Relaxed structures from a DFT study of GeCl4 adsorbed on amorphous SiO2 with 4.1 OH per nm²

They can include metastable forms and reference structures, such as a clean host or a free molecule. Learned potentials proposed many of the starting structures, and made any amorphous part.

A slab (Cl4GeH12O60Si29), relaxed in r2SCAN+rVV10 with the first 34 atoms held:
106
Lattice="12.0481 0 0 -0.1842 12.0409 0 0 0 32" pbc="T T F"
H 6.495 8.504 5
H 1.397 2.37 5.221
H 5.891 4.253 5.189
H 11.44 11.547 5.236
O 0.269 11.591 5.618
O 0.771 2.226 5.933
O 8.161 3.645 6.092
H 10.633 4.226 6.212
Si 6.606 3.958 6.436
Si 6.571 8.685 6.449
Si 0.771 0.764 6.654
O 7.192 10.182 6.744
H 2.94 4.14 6.884
Si 9.444 3.98 7.027
O 5.941 2.668 7.147
O 7.549 7.546 7.092
O 5.076 8.57 7.086
O 2.237 0.405 7.21
O 6.488 5.182 7.481
O 9.145 0.083 7.704
O 11.695 0.874 7.784
O 9.067 5.368 7.81
O 3.884 10.753 7.875
O 9.703 2.679 7.951
Si 7.654 6.183 7.968
Si 7.948 10.878 8
Si 3.326 0.06 8.346
Si 10.2 1.178 8.301
Si 4.285 9.267 8.312
O 8.806 9.659 8.647
O 2.967 8.441 8.835
O 6.863 11.426 9.101
O 5.329 9.28 9.562
O 2.308 11.819 9.685
Si 3.014 4.292 8.329
O 3.004 5.888 8.465
O 4.471 1.165 8.66
Si 5.366 2.516 8.67
O 4.385 3.748 8.988
O 1.806 3.581 9.146
O 7.319 6.418 9.536
Si 2.846 7.022 9.573
O 6.528 2.627 9.813
O 10.354 1.093 9.901
Si 9.194 9.47 10.215
O 1.398 6.802 10.274
O 10.682 9.99 10.495
O 11.731 3.274 10.551
O 4.129 7.029 10.579
Si 1.299 3.309 10.663
O 8.996 7.957 10.716
Si 7.108 11.491 10.705
O 9.048 3.182 10.769
Si 10.454 2.361 10.913
Si 4.957 8.402 10.911
O 7.972 0.861 11.023
Si 7.616 2.433 11.005
Si 7.65 7.08 10.966
Si 2.009 0.284 11.14
O 8.177 10.36 11.105
O 1.954 1.918 11.218
O 0.329 11.791 11.359
O 6.402 7.996 11.491
O 1.689 4.582 11.623
Si 1.169 6.126 11.735
O 5.866 11.334 11.729
O 3.967 9.261 11.85
Si 11.438 10.568 11.798
O 7.926 6.045 12.171
O 11.707 6.145 12.343
O 0.261 9.316 12.332
O 2.754 11.621 12.271
O 10.723 1.824 12.405
O 7.154 2.75 12.522
O 1.962 7.163 12.716
O 10.385 11.203 12.88
Si 3.366 10.278 12.959
Si 1.177 8.452 13.359
Si 5.948 11.286 13.382
Si 10.31 0.681 13.463
Cl 4.576 4.583 13.521
H 8.004 10.411 13.502
Si 8.229 6.457 13.73
O 9.691 7.188 13.746
O 8.747 0.892 13.791
Si 11.187 6.613 13.832
Si 7.407 1.838 13.871
O 2.286 9.492 13.888
O 7.121 10.261 13.862
O 4.566 10.687 13.939
O 6.227 0.737 13.958
H 7.007 8.326 14.134
O 7.097 7.391 14.372
O 0.13 7.781 14.405
O 8.353 5.11 14.635
O 11.258 0.943 14.749
Cl 1.632 3.148 14.694
O 11.111 5.335 14.838
H 11.862 4.735 14.925
H 9.265 4.937 14.925
H 7.587 3.691 15.057
O 7.381 2.742 15.182
Ge 3.367 4.285 15.223
H 11.193 0.366 15.511
Cl 2.703 6.145 15.983
Cl 4.411 3.228 16.712

A slab (Cl4GeH12O60Si29), relaxed in r2SCAN+rVV10 with the first 34 atoms held:
106
Lattice="12.0481 0 0 -0.1842 12.0409 0 0 0 32" pbc="T T F"
H 6.495 8.504 5
H 1.397 2.37 5.221
H 5.891 4.253 5.189
H 11.44 11.547 5.236
O 0.269 11.591 5.618
O 0.771 2.226 5.933
O 8.161 3.645 6.092
H 10.633 4.226 6.212
Si 6.606 3.958 6.436
Si 6.571 8.685 6.449
Si 0.771 0.764 6.654
O 7.192 10.182 6.744
H 2.94 4.14 6.884
Si 9.444 3.98 7.027
O 5.941 2.668 7.147
O 7.549 7.546 7.092
O 5.076 8.57 7.086
O 2.237 0.405 7.21
O 6.488 5.182 7.481
O 9.145 0.083 7.704
O 11.695 0.874 7.784
O 9.067 5.368 7.81
O 3.884 10.753 7.875
O 9.703 2.679 7.951
Si 7.654 6.183 7.968
Si 7.948 10.878 8
Si 3.326 0.06 8.346
Si 10.2 1.178 8.301
Si 4.285 9.267 8.312
O 8.806 9.659 8.647
O 2.967 8.441 8.835
O 6.863 11.426 9.101
O 5.329 9.28 9.562
O 2.308 11.819 9.685
Si 3.014 4.292 8.329
O 3.003 5.888 8.465
O 4.471 1.165 8.661
Si 5.367 2.516 8.67
O 4.385 3.749 8.988
O 1.806 3.581 9.147
O 7.319 6.418 9.536
Si 2.846 7.022 9.572
O 6.528 2.627 9.812
O 10.354 1.093 9.901
Si 9.194 9.47 10.215
O 1.398 6.802 10.274
O 10.682 9.99 10.494
O 11.731 3.274 10.55
O 4.129 7.029 10.579
Si 1.299 3.309 10.663
O 8.996 7.957 10.717
Si 7.107 11.491 10.704
O 9.048 3.181 10.77
Si 10.454 2.36 10.913
Si 4.957 8.402 10.911
O 7.971 0.861 11.024
Si 7.616 2.434 11.005
Si 7.65 7.08 10.966
Si 2.009 0.284 11.14
O 8.178 10.36 11.105
O 1.954 1.918 11.218
O 0.329 11.791 11.359
O 6.402 7.996 11.491
O 1.689 4.582 11.623
Si 1.169 6.126 11.735
O 5.865 11.333 11.728
O 3.965 9.261 11.849
Si 11.438 10.569 11.798
O 7.925 6.045 12.171
O 11.706 6.145 12.342
O 0.261 9.316 12.331
O 2.755 11.621 12.271
O 10.724 1.823 12.405
O 7.153 2.751 12.522
O 1.962 7.163 12.717
O 10.384 11.204 12.88
Si 3.366 10.277 12.959
Si 1.176 8.452 13.359
Si 5.948 11.285 13.381
Si 10.31 0.681 13.463
Cl 4.578 4.596 13.521
H 8.003 10.407 13.494
Si 8.227 6.457 13.73
O 9.69 7.188 13.746
O 8.747 0.893 13.791
Si 11.186 6.613 13.832
Si 7.406 1.838 13.871
O 2.285 9.492 13.888
O 7.123 10.261 13.86
O 4.567 10.686 13.939
O 6.227 0.736 13.957
H 7.008 8.327 14.135
O 7.097 7.391 14.372
O 0.129 7.782 14.404
O 8.351 5.109 14.634
O 11.258 0.943 14.749
Cl 1.642 3.147 14.693
O 11.11 5.335 14.838
H 11.86 4.734 14.925
H 9.263 4.937 14.926
H 7.585 3.69 15.058
O 7.379 2.741 15.182
Ge 3.37 4.293 15.223
H 11.184 0.373 15.516
Cl 2.695 6.151 15.984
Cl 4.419 3.242 16.713

A slab (Cl4GeH12O60Si29), relaxed in r2SCAN+rVV10 with the first 34 atoms held:
106
Lattice="12.0481 0 0 -0.1842 12.0409 0 0 0 32" pbc="T T F"
H 6.495 8.504 5
H 1.397 2.37 5.221
H 5.891 4.253 5.189
H 11.44 11.547 5.236
O 0.269 11.591 5.618
O 0.771 2.226 5.933
O 8.161 3.645 6.092
H 10.633 4.226 6.212
Si 6.606 3.958 6.436
Si 6.571 8.685 6.449
Si 0.771 0.764 6.654
O 7.192 10.182 6.744
H 2.94 4.14 6.884
Si 9.444 3.98 7.027
O 5.941 2.668 7.147
O 7.549 7.546 7.092
O 5.076 8.57 7.086
O 2.237 0.405 7.21
O 6.488 5.182 7.481
O 9.145 0.083 7.704
O 11.695 0.874 7.784
O 9.067 5.368 7.81
O 3.884 10.753 7.875
O 9.703 2.679 7.951
Si 7.654 6.183 7.968
Si 7.948 10.878 8
Si 3.326 0.06 8.346
Si 10.2 1.178 8.301
Si 4.285 9.267 8.312
O 8.806 9.659 8.647
O 2.967 8.441 8.835
O 6.863 11.426 9.101
O 5.329 9.28 9.562
O 2.308 11.819 9.685
Si 3.014 4.292 8.329
O 3.003 5.888 8.465
O 4.471 1.165 8.66
Si 5.366 2.516 8.67
O 4.385 3.748 8.988
O 1.806 3.581 9.146
O 7.319 6.418 9.536
Si 2.846 7.022 9.572
O 6.528 2.627 9.812
O 10.354 1.093 9.901
Si 9.194 9.47 10.215
O 1.398 6.802 10.274
O 10.682 9.989 10.493
O 11.731 3.274 10.551
O 4.129 7.029 10.579
Si 1.299 3.309 10.663
O 8.996 7.957 10.717
Si 7.108 11.491 10.705
O 9.048 3.181 10.769
Si 10.454 2.36 10.913
Si 4.957 8.402 10.911
O 7.972 0.861 11.023
Si 7.616 2.433 11.005
Si 7.65 7.08 10.967
Si 2.009 0.284 11.14
O 8.178 10.36 11.104
O 1.954 1.918 11.218
O 0.33 11.79 11.36
O 6.402 7.996 11.491
O 1.689 4.582 11.623
Si 1.169 6.126 11.735
O 5.866 11.333 11.729
O 3.966 9.261 11.849
Si 11.437 10.568 11.798
O 7.926 6.045 12.171
O 11.707 6.144 12.342
O 0.258 9.315 12.334
O 2.755 11.621 12.271
O 10.722 1.823 12.405
O 7.153 2.751 12.522
O 1.962 7.163 12.716
O 10.382 11.203 12.878
Si 3.366 10.277 12.958
Si 1.176 8.451 13.36
Si 5.948 11.285 13.382
Si 10.309 0.68 13.462
Cl 4.564 4.555 13.517
H 8.003 10.409 13.499
Si 8.229 6.456 13.73
O 9.692 7.187 13.747
O 8.746 0.893 13.791
Si 11.187 6.611 13.832
Si 7.405 1.838 13.871
O 2.285 9.492 13.887
O 7.122 10.261 13.862
O 4.566 10.686 13.939
O 6.225 0.737 13.957
H 7.008 8.325 14.135
O 7.098 7.389 14.372
O 0.131 7.779 14.406
O 8.353 5.108 14.633
O 11.256 0.939 14.749
Cl 1.615 3.115 14.674
O 11.11 5.332 14.837
H 11.858 4.728 14.92
H 9.264 4.935 14.926
H 7.585 3.69 15.058
O 7.377 2.741 15.182
Ge 3.35 4.246 15.215
H 11.182 0.368 15.514
Cl 2.683 6.103 15.985
Cl 4.39 3.178 16.698

A slab (Cl4GeH12O60Si29), relaxed in r2SCAN+rVV10 with the first 34 atoms held:
106
Lattice="12.0481 0 0 -0.1842 12.0409 0 0 0 32" pbc="T T F"
H 6.495 8.504 5
H 1.397 2.37 5.221
H 5.891 4.253 5.189
H 11.44 11.547 5.236
O 0.269 11.591 5.618
O 0.771 2.226 5.933
O 8.161 3.645 6.092
H 10.633 4.226 6.212
Si 6.606 3.958 6.436
Si 6.571 8.685 6.449
Si 0.771 0.764 6.654
O 7.192 10.182 6.744
H 2.94 4.14 6.884
Si 9.444 3.98 7.027
O 5.941 2.668 7.147
O 7.549 7.546 7.092
O 5.076 8.57 7.086
O 2.237 0.405 7.21
O 6.488 5.182 7.481
O 9.145 0.083 7.704
O 11.695 0.874 7.784
O 9.067 5.368 7.81
O 3.884 10.753 7.875
O 9.703 2.679 7.951
Si 7.654 6.183 7.968
Si 7.948 10.878 8
Si 3.326 0.06 8.346
Si 10.2 1.178 8.301
Si 4.285 9.267 8.312
O 8.806 9.659 8.647
O 2.967 8.441 8.835
O 6.863 11.426 9.101
O 5.329 9.28 9.562
O 2.308 11.819 9.685
Si 3.011 4.292 8.33
O 3.004 5.887 8.465
O 4.472 1.164 8.661
Si 5.366 2.516 8.669
O 4.381 3.746 8.989
O 1.801 3.583 9.149
O 7.318 6.418 9.536
Si 2.846 7.021 9.572
O 6.53 2.629 9.808
O 10.35 1.087 9.902
Si 9.196 9.47 10.215
O 1.398 6.802 10.272
O 10.686 9.986 10.489
O 11.731 3.26 10.564
O 4.129 7.029 10.579
Si 1.299 3.307 10.666
O 8.996 7.958 10.717
Si 7.107 11.489 10.705
O 9.05 3.175 10.777
Si 10.453 2.347 10.924
Si 4.956 8.403 10.912
O 7.963 0.862 11.031
Si 7.614 2.435 11.004
Si 7.649 7.082 10.965
Si 2.012 0.284 11.14
O 8.182 10.362 11.104
O 1.961 1.918 11.219
O 0.332 11.791 11.356
O 6.402 7.999 11.491
O 1.685 4.583 11.624
Si 1.166 6.128 11.733
O 5.865 11.327 11.729
O 3.964 9.26 11.849
Si 11.441 10.568 11.792
O 7.922 6.047 12.171
O 11.702 6.149 12.335
O 0.261 9.315 12.329
O 2.756 11.621 12.272
O 10.714 1.804 12.416
O 7.141 2.761 12.517
O 1.959 7.162 12.716
O 10.385 11.203 12.867
Si 3.364 10.275 12.96
Si 1.174 8.452 13.361
Si 5.943 11.288 13.382
Si 10.289 0.658 13.476
Cl 4.523 4.472 13.519
H 8.008 10.428 13.537
Si 8.222 6.464 13.728
O 9.687 7.188 13.746
O 8.731 0.909 13.799
Si 11.183 6.614 13.825
O 6.21 0.746 13.948
Si 7.386 1.849 13.865
O 2.286 9.488 13.889
O 7.118 10.272 13.873
O 4.565 10.684 13.94
H 7.007 8.338 14.138
O 7.091 7.4 14.367
O 0.128 7.776 14.403
Cl 1.554 3.028 14.625
O 8.341 5.118 14.637
O 11.194 0.767 14.812
O 11.11 5.326 14.824
H 11.875 4.743 14.904
H 9.254 4.947 14.926
H 7.566 3.703 15.05
O 7.37 2.752 15.178
Ge 3.292 4.143 15.199
H 10.842 1.244 15.566
Cl 2.614 5.989 15.983
Cl 4.314 3.048 16.674
